Relaxed crystal structures

RbHoO2 (R-3m), relaxed in PBE:
{"group": "R-3m", "cell": {"a": 3.49, "c": 19.654}, "sites": [["Rb", "3a", 0, 0, 0], ["Ho", "3b", 0, 0, 0.5], ["O", "6c", 0, 0, 0.2248]]}

RbVO3 (Pbcm), relaxed in PBE:
{"group": "Pbcm", "cell": {"a": 5.489, "b": 11.657, "c": 5.778}, "sites": [["Rb", "4d", 0.9353, 0.3977, 0.25], ["V", "4d", 0.476, 0.1669, 0.25], ["O", "4d", 0.1766, 0.1475, 0.25], ["O", "4d", 0.6182, 0.0427, 0.25], ["O", "4c", 0.572, 0.25, 0]]}

Rb2MgSiO4 (Pc), relaxed in PBE:
{"group": "Pn", "cell": {"a": 7.977, "b": 5.764, "c": 5.787, "beta": 89.92}, "sites": [["Rb", "2a", 0.123, 0.1999, 0.495], ["Rb", "2a", 0.8771, 0.3076, 0.9943], ["Mg", "2a", 0.125, 0.7886, 0.0031], ["Si", "2a", 0.8727, 0.7125, 0.5043], ["O", "2a", 0.0178, 0.7565, 0.3053], ["O", "2a", 0.9553, 0.7496, 0.7636], ["O", "2a", 0.2148, 0.1041, 0.9725], ["O", "2a", 0.8037, 0.4428, 0.4799]]}

RbAlO2 (P41212), relaxed in PBE:
{"group": "P4_12_12", "cell": {"a": 5.697, "c": 7.969}, "sites": [["Rb", "4a", 0.7278, 0.7278, 0], ["Al", "4a", 0.2759, 0.2759, 0], ["O", "8b", 0.2476, 0.0586, 0.1578]]}

RbAlO2 (I-42d), relaxed in PBE:
{"group": "I-42d", "cell": {"a": 5.658, "c": 7.992}, "sites": [["Rb", "4b", 0, 0, 0.5], ["Al", "4a", 0, 0, 0], ["O", "8d", 0.0691, 0.25, 0.125]]}

RbAlO2 (P212121), relaxed in PBE:
{"group": "P2_12_12_1", "cell": {"a": 5.655, "b": 5.682, "c": 7.977}, "sites": [["Rb", "4a", 0.4613, 0.7622, 0.1287], ["Al", "4a", 0.0272, 0.2645, 0.1249], ["O", "4a", 0.0435, 0.0361, 0.2759], ["O", "4a", 0.8082, 0.2038, 0.9717]]}
